Relaxed structures: amorphous P5S60Se35

A learned potential made each cell by melting and quenching, and DFT then relaxed it at 0 K.

A cell of the glass, with its volume free (P4S60Se35), relaxed in r2SCAN+rVV10:
99
Lattice="14.0772 0 0 0 14.0772 0 0 0 14.0772" pbc="T T T"
S 12.257 7.802 0.213
Se 10.771 10.363 0.193
S 7.597 8.238 0.448
Se 1.562 5.157 0.568
S 11.862 12.077 0.584
S 3.72 4.793 0.735
S 7.256 11.846 0.759
S 9.578 0.602 0.898
S 2.105 1.279 0.861
S 6.508 2.924 0.903
S 5.744 8.897 1.152
Se 7.759 6.241 1.253
S 0.633 9.712 1.344
P 5.264 1.248 1.361
Se 0.17 0.803 1.63
S 9.844 2.446 1.726
S 2.083 8.343 1.957
S 1.193 6.538 2.275
Se 12.006 7.236 2.343
Se 3.453 2.12 2.513
S 4.281 11.889 2.459
P 6.109 12.464 2.471
Se 7.84 3.199 2.648
S 0.383 12.862 2.658
S 6.493 0.422 2.883
Se 9.996 8.281 3.01
S 8.584 6.687 3.341
S 11.66 11.313 3.977
S 7.478 11.935 4.019
S 0.263 3.789 4.135
S 5.49 4.194 4.079
Se 12.761 13.225 4.061
S 7.357 9.886 4.154
S 4.07 7.099 4.398
S 4.193 9.112 4.38
Se 12.16 3.14 4.721
Se 3.826 0.26 5.09
S 5.888 9.481 5.508
Se 1.612 0.853 5.641
Se 12.674 6.719 5.57
Se 13.852 8.836 5.71
Se 1.527 3.24 5.781
S 8.292 3.798 5.777
Se 2.357 6.686 5.827
Se 12.096 10.346 5.929
P 6.161 4.339 5.953
Se 9.851 13.616 6.106
S 9.35 7.197 6.494
Se 1.427 11.658 6.454
Se 7.815 0.626 6.746
S 12.211 3.151 6.869
Se 5.049 2.641 7.044
S 6.039 5.938 7.026
Se 3.637 11.422 6.964
S 4.451 13.511 7.031
S 11.245 6.639 7.215
Se 8.791 10.664 7.164
Se 12.948 1.117 7.411
S 8.572 2.598 7.361
S 2.635 8.016 7.553
S 8.445 8.458 7.741
Se 11.101 13.913 8.074
S 0.455 12.092 8.524
S 5.162 3.552 9.121
S 3.657 7.14 9.103
S 13.167 9.147 9.319
Se 9.087 11.431 9.358
S 1.595 11.059 9.795
S 13.263 7.239 9.934
S 7.212 12.497 9.858
Se 7.678 0.589 10.02
S 1.128 1.96 9.958
S 2.351 5.873 10.018
S 13.83 3.439 10.19
S 4.442 1.98 10.26
Se 8.174 6.246 10.414
Se 3.121 12.485 10.581
S 6.811 9.377 10.805
S 2.745 2.494 11.23
Se 11.92 9.784 11.156
Se 0.96 7.006 11.298
Se 11.563 12.093 11.269
S 12.375 2.685 11.44
S 8.39 8.227 11.364
S 5.275 5.1 11.754
S 5.082 8.906 11.82
S 7.31 4.949 11.98
Se 7.426 1.072 12.279
S 1.876 13.205 12.289
S 12.722 12.916 12.942
S 9.598 0.824 12.968
S 10.979 6.675 13.053
Se 4.541 6.332 13.433
S 5.911 11.743 13.35
Se 12.643 3.579 13.458
S 0.937 10.239 13.497
P 4.776 9.902 13.692
S 10.817 4.817 13.821
S 2.178 11.971 13.822

A cell of the glass, with its volume free (P6S60Se35), relaxed in r2SCAN+rVV10:
101
Lattice="14.1761 0 0 0 14.1761 0 0 0 14.1761" pbc="T T T"
S 13.903 13.345 0.129
Se 1.362 5.033 0.162
S 11.137 10.002 0.182
S 6.53 7.555 0.33
Se 5.149 10.724 0.438
S 0.345 9.337 0.5
S 5.743 0.551 0.564
S 12.482 3.864 1.138
S 7.756 0.308 1.187
Se 2.265 8.463 1.177
Se 7.69 3.979 1.321
S 0.331 3.67 1.472
S 11.408 6.703 1.553
P 9.736 9.326 1.678
S 2.502 0.194 1.921
S 9.469 2.982 2.214
Se 13.835 10.419 2.253
S 6.113 11.288 2.358
S 2.845 12.413 2.388
S 0.957 7.32 2.657
S 9.949 11.205 2.712
P 11.92 5.099 2.79
S 11.032 8.185 2.964
S 7.479 0.038 3.15
S 13.309 1.121 3.177
Se 3.679 3.007 3.247
S 12.08 13.695 3.164
S 5.491 5.955 3.535
S 5.918 9.702 3.619
S 10.263 4.158 3.682
S 0.42 8.826 3.815
Se 7.011 2.019 4.149
Se 1.494 12.159 4.138
S 13.151 5.449 4.226
S 3.96 9.582 4.294
S 4.901 1.685 4.629
S 2.604 4.28 4.558
Se 10.599 0.279 4.651
Se 3.749 6.336 4.722
Se 9.169 10.732 4.722
S 7.01 5.259 4.759
S 14.007 1.178 5.136
Se 8.351 7.011 5.067
S 2.94 12.545 5.722
S 10.951 10.237 5.978
S 6.286 13.095 5.965
P 12.242 0.546 6.196
Se 3.64 10.464 6.269
S 7.475 8.295 6.57
S 13 12.772 6.626
S 1.242 6.119 6.956
S 8.998 4.118 7.285
Se 13.907 4.502 7.326
Se 0.272 8.025 7.295
S 11.353 11.729 7.315
Se 3.024 1.634 7.351
Se 5.525 5.003 7.419
S 11.7 1.649 7.675
S 8.418 0.254 7.829
P 6.77 13.122 7.832
S 7.186 3.493 7.907
S 1.07 1.509 8.396
Se 10.191 7.161 8.364
S 8.102 7.752 8.523
Se 7.352 11.02 8.487
S 10.012 4.989 8.833
Se 2.091 12.228 8.806
S 4.681 7.959 8.915
Se 4.708 1.525 8.982
S 0.551 3.373 9.046
S 4.116 4.79 9.125
S 0.366 10.967 9.093
S 5.334 13.594 9.316
Se 1.013 8.877 9.458
Se 8.913 0.97 9.844
S 4.355 9.685 9.957
P 4.279 6.466 10.383
Se 6.367 10.436 10.548
Se 10.936 14.099 10.521
S 12.906 5.553 10.853
Se 2.822 12.628 11.137
Se 9.487 10.862 11.349
S 2.639 6.696 11.381
Se 12.452 9.009 11.412
S 11.892 4.061 11.623
S 5.988 6.136 11.607
S 6.283 2.593 11.91
S 8.282 3.007 12.231
Se 1.249 3.747 12.205
Se 13.576 2.52 12.425
Se 1.594 11.146 12.384
Se 10.247 12.863 12.358
Se 13.325 7.122 12.464
S 9.33 7.636 12.512
P 10.467 9.18 12.52
Se 5.991 0.489 12.588
S 13.85 12.285 12.57
S 8.387 4.597 13.51
S 5.148 6.486 13.49
S 6.688 9.442 13.694
Se 1.626 0.37 14.096

A cell of the glass, with its volume free (P4S60Se35), relaxed in r2SCAN+rVV10:
99
Lattice="14.1424 0 0 0 14.1424 0 0 0 14.1424" pbc="T T T"
S 8.256 5.653 0.018
P 6.405 10.573 0.079
S 7.189 2.254 0.224
S 10.72 0.718 0.587
S 3.189 11.832 0.613
S 7.411 12.393 0.636
S 11.44 12.911 0.895
P 0.553 3.696 0.991
S 0.268 5.732 1.459
S 2.943 8.362 1.528
S 2.443 1.327 1.586
S 13.097 2.559 1.733
S 5.992 7.267 1.683
S 0.961 9.325 1.829
S 9.393 8.461 2.01
S 2.153 3.305 2.284
Se 6.619 2.047 2.378
S 5.693 5.478 2.683
S 7.777 12.017 2.653
S 3.721 0.466 2.864
Se 7.375 8.504 2.871
Se 9.372 4.063 3.216
Se 10.712 7.151 3.214
S 8.555 1.936 3.315
S 13.618 13.658 3.496
Se 13.799 5.606 3.594
Se 4.687 10.634 3.61
S 6.138 12.451 3.724
Se 1.294 12.407 3.841
Se 11.209 3.439 4.48
S 2.689 13.956 4.538
S 13.11 9.853 4.612
Se 5.105 6.142 4.683
S 1.472 5.968 4.78
S 1.842 7.986 4.82
S 12.65 13.984 5.213
S 10.489 7.876 5.272
S 11.285 9.806 5.399
Se 7.257 6.392 5.648
S 3.893 10.421 5.59
S 5.669 1.347 5.668
Se 13.678 1.785 5.953
Se 0.441 9.028 6.146
Se 7.703 0.854 6.36
S 10.904 4.396 6.522
S 8.041 10.636 6.537
S 4.991 8.902 6.632
S 12.449 5.641 6.752
S 7.341 4.639 6.989
Se 4.821 2.575 7.329
S 6.554 11.753 7.334
S 1.827 12.649 7.39
S 14.032 4.425 7.55
S 3.005 1.517 7.897
S 11.014 0.692 7.983
P 12.765 1.482 8.003
Se 8.595 9.228 8.224
Se 7.431 13.573 8.208
Se 2.226 6.91 8.275
Se 3.766 8.714 8.428
Se 3.467 13.528 8.543
S 0.165 12.722 8.642
S 6.91 5.25 8.885
S 13.108 3.378 9
S 11.132 11.169 9.108
S 0.048 0.515 9.252
Se 3.208 5.091 9.435
S 9.535 3.304 9.742
S 13.853 9.18 9.814
S 9.191 10.624 9.764
Se 8.862 5.432 9.925
S 12.795 7.539 10.289
S 6.517 1.958 10.428
S 11.561 12.602 10.454
Se 6.179 10.157 10.744
Se 1.673 9.07 10.93
Se 8.607 2.14 11.309
Se 2.101 11.329 11.258
Se 5.834 0.121 11.411
Se 4.215 5.791 11.414
Se 11.175 8.031 11.802
Se 2.35 0.427 11.87
Se 6.923 8.257 11.968
S 12.289 11.598 12.127
S 5.193 11.093 12.503
S 9.927 4.963 13.036
Se 4.376 0.926 13.09
Se 2.649 6.131 13.132
S 0.833 3.409 13.248
S 8.066 9.57 13.3
Se 0.708 13.778 13.312
P 1.702 11.714 13.533
S 10.795 11.7 13.527
Se 6.647 4.264 13.626
S 3.28 8.283 13.745
S 11.873 7.567 13.777
S 12.198 1.892 14.044
S 11.492 5.449 14.133
Se 0.238 9.943 14.062

A cell of the glass, with its volume free (P6S60Se35), relaxed in r2SCAN+rVV10:
101
Lattice="14.3597 0 0 0 14.3597 0 0 0 14.3597" pbc="T T T"
S 11.281 7.184 0.084
S 6.532 1.207 0.263
Se 8.998 4.459 0.269
Se 1.57 4.883 0.332
Se 11.488 10.826 0.499
S 2.033 1.134 0.565
S 13.765 5.142 0.745
P 9.301 6.647 0.751
S 10.366 12.71 1.176
S 0.188 0.607 1.285
S 11.878 2.445 1.252
P 2.301 3.058 1.424
S 4.223 3.318 1.416
P 10.133 3.428 1.964
S 6.322 9.554 2.109
S 4.566 12.661 2.091
S 4.332 9.238 2.448
Se 0.202 8.615 2.592
S 9.666 6.524 2.826
S 9.096 2.102 2.904
S 11.086 5.049 2.971
S 6.33 5.669 3.008
S 4.292 5.987 3.017
S 0.915 3.045 3.053
S 0.584 1.019 3.263
Se 10.182 12.333 3.291
Se 5.519 1.361 3.543
S 13.787 12.495 3.513
P 5.567 12.446 3.706
Se 7.09 10.707 3.833
S 13.962 6.7 3.894
S 4.112 7.832 3.919
S 1.291 9.795 4.027
Se 12.027 13.569 4.179
S 6.732 14.055 4.403
Se 3.574 1.463 4.747
Se 6.874 4.592 4.828
Se 14.237 11.029 5.175
S 4.179 11.997 5.261
S 0.207 7.095 5.715
Se 11.774 8.954 5.795
S 10.215 7.146 5.943
Se 10.885 2.692 5.999
S 1.939 5.897 6.132
Se 6.248 6.431 6.325
Se 4.158 2.934 6.53
S 9.127 14.336 6.801
S 12.1 4.356 7.022
Se 5.421 12.032 7.034
S 5.917 9.812 7.272
Se 1.677 13.191 7.256
S 8.115 3.004 7.4
S 10.35 12.885 7.567
P 9.813 1.764 7.784
S 9.818 6.799 7.795
Se 1.063 4.938 7.872
Se 11.915 9.608 7.975
Se 2.625 2.074 8.09
S 6.801 5.855 8.341
S 3.261 14.308 8.304
S 11.177 5.181 8.542
S 0.918 9.033 8.451
S 5.527 4.354 9.012
S 13.447 8.304 8.963
S 8.721 10.052 9.027
Se 0.288 12.479 9.001
P 6.912 2.717 9.118
S 6.661 9.892 9.131
S 6.05 1.024 9.36
Se 13.381 1.49 9.496
Se 9.445 12.112 9.459
Se 1.925 6.072 9.844
Se 1.448 10.644 9.881
S 13.572 3.55 10.328
Se 11.627 0.64 10.804
Se 8.288 3.269 10.879
S 2.393 4.243 10.941
S 8.271 6.926 11.204
Se 10.347 7.614 11.153
S 4.556 11.525 11.496
S 0.58 3.677 11.817
S 12.637 11.865 11.792
Se 3.071 13.051 12.069
S 6.568 3.692 12.208
Se 8.343 14.011 12.195
S 3.129 8.123 12.259
Se 7.132 8.445 12.393
S 12.673 13.816 12.37
S 11.409 6.33 12.605
Se 5.599 1.798 12.73
S 11.035 10.954 12.729
Se 7.911 11.745 12.7
Se 4.327 6.404 12.769
S 5.764 11.484 13.165
S 0.281 9.603 13.438
S 6.087 7.245 13.887
S 8.49 0.742 14.079
S 2.506 12.094 14.06
S 12.632 3.712 14.177
Se 1.87 8.356 14.188
S 0.608 11.561 14.249

A cell of the glass, with its volume free (P4S60Se35), relaxed in r2SCAN+rVV10:
99
Lattice="14.1632 0 0 0 14.1632 0 0 0 14.1632" pbc="T T T"
S 14.111 13.955 0.02
P 0.595 4.926 0.144
S 3.28 1.323 0.166
S 3.294 12.327 0.369
Se 0.18 1.911 0.478
Se 12.157 2.844 0.537
P 8.935 6.698 0.814
S 6.45 13.483 0.757
Se 10.288 14.071 0.814
S 3.943 3.009 1.015
S 6.095 2.662 1.248
S 3.231 10.545 1.326
S 9.836 11.96 1.259
S 10.138 8.348 1.39
S 13.077 11.058 1.546
Se 13.63 6.418 1.585
Se 4.835 7.696 1.615
Se 0.195 12.795 1.942
Se 1.048 8.095 1.994
S 8.077 5.825 2.294
S 11.292 11.282 2.537
Se 9.444 1.158 2.615
S 11.89 3.447 2.674
Se 4.494 5.988 3.196
Se 3.904 10.879 3.501
S 11.359 1.691 3.584
S 1.985 0.787 3.677
Se 4.063 1.375 3.905
Se 0.784 4.135 4.216
Se 1.898 7.967 4.216
Se 11.303 6.325 4.281
Se 1.971 11.526 4.573
Se 7.989 3.505 4.799
Se 0.614 1.933 5.008
S 5.682 6.315 5.046
S 9.024 12.021 5.123
Se 11.684 8.386 5.259
S 0.987 9.56 5.337
S 12.557 11.973 5.367
Se 10.776 13.316 5.529
S 4.887 0.095 5.592
S 7.844 1.496 5.693
S 2.257 4.848 5.694
Se 9.318 8.718 5.697
S 11.004 4.821 5.907
S 5.654 11.025 5.877
S 9.007 4.781 6.325
S 4.659 7.548 6.323
S 6.029 1.36 6.68
S 9.178 10.655 6.65
Se 6.131 9.188 6.817
S 1.147 5.791 7.152
S 13.343 11.902 7.24
Se 0.398 13.767 7.386
S 11.93 1.702 7.459
Se 0.044 4.225 8.142
S 4.55 4.507 8.161
S 10.172 1.642 8.335
S 3.193 11.274 8.305
Se 9.247 13.665 8.355
S 11.913 7.324 8.471
S 13.413 0.86 8.753
S 10.999 8.97 8.898
Se 6.379 3.84 9.185
S 0.825 9.18 9.208
S 3.981 0.374 9.265
S 1.758 3.155 9.331
Se 4.792 12.404 9.3
S 3.114 4.584 9.66
S 10.967 5.759 9.724
S 7.842 6.974 9.74
Se 7.69 0.091 9.894
P 2.025 10.529 9.878
S 1.132 12.326 10.537
S 6.674 5.53 10.589
S 9.641 6.791 10.773
S 4.499 1.367 10.919
Se 12.297 9.875 10.925
S 0.458 6.267 11.019
S 3.307 7.878 11.224
S 3.383 9.875 11.437
Se 11.552 1.888 11.627
Se 9.574 3.068 11.595
S 10.722 13.807 11.566
Se 13.695 11.835 11.918
S 8.823 13.854 11.954
Se 2.695 1.772 12.226
Se 13.404 5.046 12.429
P 1.549 7.4 12.387
S 10.864 10.07 12.532
S 0.724 8.92 13.211
S 7.528 7.6 13.631
S 2.324 5.867 13.661
S 5.197 12.459 13.691
Se 9.056 3.726 13.792
S 10.352 5.569 13.928
S 5.772 6.676 14.044
Se 11.703 8.452 14.028
S 6.613 1.273 14.099

A cell of the glass, with its volume free (P6S60Se35), relaxed in r2SCAN+rVV10:
101
Lattice="14.2618 0 0 0 14.2618 0 0 0 14.2618" pbc="T T T"
Se 3.289 6.969 0.303
S 7.955 4.034 0.395
S 5.402 6.192 0.554
S 10.532 10.184 0.57
S 5.237 10.586 0.782
P 4.69 14.064 0.765
S 9.83 4.621 1.026
Se 0.673 5.265 1.009
S 0.746 13.142 1.061
Se 7.819 0.739 1.446
S 12.903 1.883 1.361
Se 11.457 8.515 1.718
S 3.913 1.227 1.788
S 7.148 2.832 1.796
S 10.199 11.75 1.813
Se 13.712 9.082 1.92
Se 11.883 0.103 2.062
S 13.069 5.051 2.191
Se 4.915 12.301 2.153
S 2.761 7.39 2.386
S 2.414 9.467 2.473
Se 8.386 7.428 2.692
Se 13.706 12.946 2.785
P 13.121 3.14 3.073
Se 9.554 5.388 3.087
Se 8.501 11.184 3.105
Se 0.988 2.523 3.644
S 6.434 7.32 3.723
Se 3.825 4.58 4.039
S 11.769 2.986 4.445
P 2.135 9.779 4.55
S 9.577 9.963 4.6
S 2.039 11.73 4.578
S 5.931 1.54 4.848
S 1.779 4.306 4.754
Se 8.083 1.885 4.896
S 0.166 8.926 5.166
S 6.707 8.207 5.549
S 3.412 8.65 5.531
S 6.316 12.041 5.527
Se 5.103 3.438 5.686
Se 11.831 6.696 5.755
Se 12.263 11.89 5.758
P 10.01 11.47 5.984
S 9.714 6.217 6.106
Se 12.031 14.012 6.769
Se 8.523 1.122 7.141
Se 2.604 1.73 7.099
Se 6.927 6.63 7.078
S 0.386 9.582 7.072
Se 10.037 4.339 7.415
P 6.037 12.102 7.41
S 10.295 10.132 7.631
S 4.824 6.135 7.689
S 1.433 12.678 7.717
S 1.032 0.414 7.911
Se 13.177 3.134 7.946
Se 12.656 6.838 7.95
S 14.083 5.14 8.011
Se 1.914 8.244 8.046
S 4.458 10.643 7.951
S 5.112 13.854 8.075
S 8.35 9.876 8.185
S 7.159 2.323 8.264
S 11.149 13.601 8.73
S 3.786 2.321 8.924
Se 8.321 4.238 8.917
Se 7.754 11.901 8.883
S 4.497 6.998 9.487
S 1.654 11.78 9.605
P 3.714 11.475 9.669
S 12.963 2.272 9.985
S 4.766 13.277 10.023
S 12.55 13.066 10.173
Se 0.866 8.265 10.334
Se 2.303 2.986 10.36
S 10.959 2.273 10.451
S 12.349 11.074 10.489
Se 10.894 5.557 10.638
Se 5.077 5.475 11.027
S 9.479 9.12 11.171
S 1.587 6.497 11.344
S 6.009 9.94 11.25
S 1.48 1.121 11.356
S 3.974 10.257 11.352
Se 10.28 11.125 11.473
S 14.226 5.141 11.753
Se 7.117 6.189 11.847
S 10.674 3.676 11.885
S 11.659 6.924 12.175
S 6.82 11.482 12.343
S 9.977 7.925 12.78
S 2.176 0.951 13.211
Se 3.505 13.363 13.203
S 0.628 4.101 13.341
S 1.166 10.287 13.499
Se 14.141 12.098 13.568
S 6.552 7.385 13.678
S 6.508 0.17 14.025
S 0.114 8.651 14.069
S 7.109 10.71 14.225
